Relaxed structures: Pn-3m Ag2O(110) on P42/mnm SnO2(100)

1 cell of Ag2O(110) on 2 of SnO2(100), with [001] along [010]; the film is strained by +0.5% and −4.2% in the plane and +3.6% along its normal. The learned potential PET-MAD placed the film on the substrate, for up to three pairs of terminations. DFT then relaxed up to 6 Å on each side of the interface, with the rest of the substrate held and the rest of the film rigid, and the same atoms of each slab alone.

The interface (28 Ag, 46 O and 16 Sn atoms), relaxed in r2SCAN+rVV10:
90
Lattice="0 4.7519 0 -6.4097 0 0 0 0 56" pbc="T T F"
O -3.206 1.725 7.041
O -0.001 1.725 7.041
Sn -4.808 2.321 8.075
Sn -1.603 2.321 8.075
O -3.205 3.425 8.934
O 0 3.425 8.934
O -4.809 0.973 9.592
O -1.604 0.973 9.592
Sn -3.206 0.005 10.477
Sn -0.001 0.005 10.477
O -4.809 3.822 11.384
O -1.604 3.822 11.384
O -3.205 1.451 11.936
O 0 1.451 11.936
Sn -4.807 2.376 12.849
Sn -1.602 2.376 12.849
O -3.205 3.3 13.772
O 0 3.3 13.772
O -4.807 0.923 14.301
O -1.602 0.923 14.301
Sn -3.205 0 15.225
Sn 0 0 15.225
O -4.807 3.828 16.148
O -1.602 3.828 16.148
O -3.205 1.452 16.677
O 0 1.452 16.677
Sn -4.807 2.376 17.601
Sn -1.602 2.376 17.601
O -3.205 3.3 18.524
O 0 3.3 18.524
O -4.807 0.923 19.053
O -1.602 0.923 19.053
Sn -3.205 0 19.977
Sn 0 0 19.977
O -4.813 3.809 20.869
O -1.597 3.809 20.869
O 0 1.435 21.45
O -3.205 1.408 21.478
Sn -1.583 2.388 22.35
Sn -4.826 2.388 22.35
O -3.204 3.364 23.135
O 0 3.386 23.244
O -4.826 1.047 23.911
O -1.583 1.048 23.912
Sn -3.205 4.725 24.593
Sn 0 4.713 24.864
O -4.701 3.786 25.586
O -1.708 3.791 25.59
O -6.404 1.118 26.604
Ag -3.199 2.184 26.6
Ag -4.825 0.182 27.781
Ag -1.579 0.197 27.794
Ag -0.007 2.481 28.36
O -3.199 3.736 28.355
Ag -3.292 2.048 29.515
O -0.155 2.899 30.461
Ag -5.018 4.229 30.78
Ag -1.694 4.245 30.799
O -3.367 0.667 31.068
Ag -3.352 2.189 32.442
Ag -0.154 2.184 32.447
O -0.153 1.085 34.18
O -3.358 3.283 34.177
Ag -4.963 4.558 34.178
Ag -1.758 4.562 34.178
Ag -3.359 2.184 35.911
Ag -0.147 2.189 35.907
O -3.358 1.085 37.645
O -0.154 3.283 37.642
Ag -4.963 4.562 37.643
Ag -1.758 4.558 37.643
Ag -3.352 2.189 39.371
Ag -0.154 2.184 39.376
O -0.153 1.085 41.11
O -3.358 3.283 41.107
Ag -4.963 4.558 41.108
Ag -1.758 4.562 41.108
Ag -3.359 2.184 42.841
Ag -0.147 2.189 42.836
O -3.356 1.084 44.568
O -0.15 3.237 44.608
Ag -4.971 4.553 44.56
Ag -1.742 4.551 44.578
Ag -3.392 2.406 46.163
Ag -0.195 2.185 46.399
Ag -5.176 4.532 47.881
Ag -1.703 4.54 47.874
O -3.437 3.436 47.981
O -0.233 1.163 48.169
Ag -3.442 1.508 48.933

The strained slab of Pn-3m Ag2O(110) alone (28 Ag and 14 O atoms), relaxed in r2SCAN+rVV10:
42
Lattice="0 4.7519 0 -6.4097 0 0 0 0 35.84" pbc="T T F"
Ag -3.325 1.267 6.613
O -0.162 0.909 7.426
O -3.364 3.184 7.571
Ag -5.075 4.319 7.717
Ag -1.635 4.293 7.73
Ag -0.156 1.951 9.194
Ag -3.369 2.187 9.406
O -0.152 3.06 10.947
O -3.357 0.9 11.02
Ag -4.967 4.366 11.005
Ag -1.747 4.365 11.002
Ag -3.35 2.035 12.724
Ag -0.153 2.03 12.729
O -0.152 0.931 14.462
O -3.357 3.129 14.459
Ag -4.961 4.404 14.461
Ag -1.756 4.409 14.461
Ag -3.357 2.03 16.194
Ag -0.146 2.035 16.189
O -3.357 0.931 17.927
O -0.152 3.129 17.924
Ag -4.961 4.409 17.925
Ag -1.756 4.404 17.925
Ag -3.35 2.035 19.654
Ag -0.153 2.03 19.659
O -0.152 0.931 21.392
O -3.357 3.129 21.389
Ag -4.961 4.404 21.39
Ag -1.756 4.409 21.39
Ag -3.357 2.03 23.123
Ag -0.146 2.035 23.119
O -3.354 0.931 24.85
Ag -4.969 4.399 24.842
O -0.149 3.083 24.89
Ag -1.741 4.397 24.86
Ag -3.391 2.252 26.445
Ag -0.194 2.032 26.682
Ag -5.174 4.378 28.163
Ag -1.702 4.386 28.156
O -3.435 3.283 28.263
O -0.232 1.009 28.452
Ag -3.441 1.354 29.215
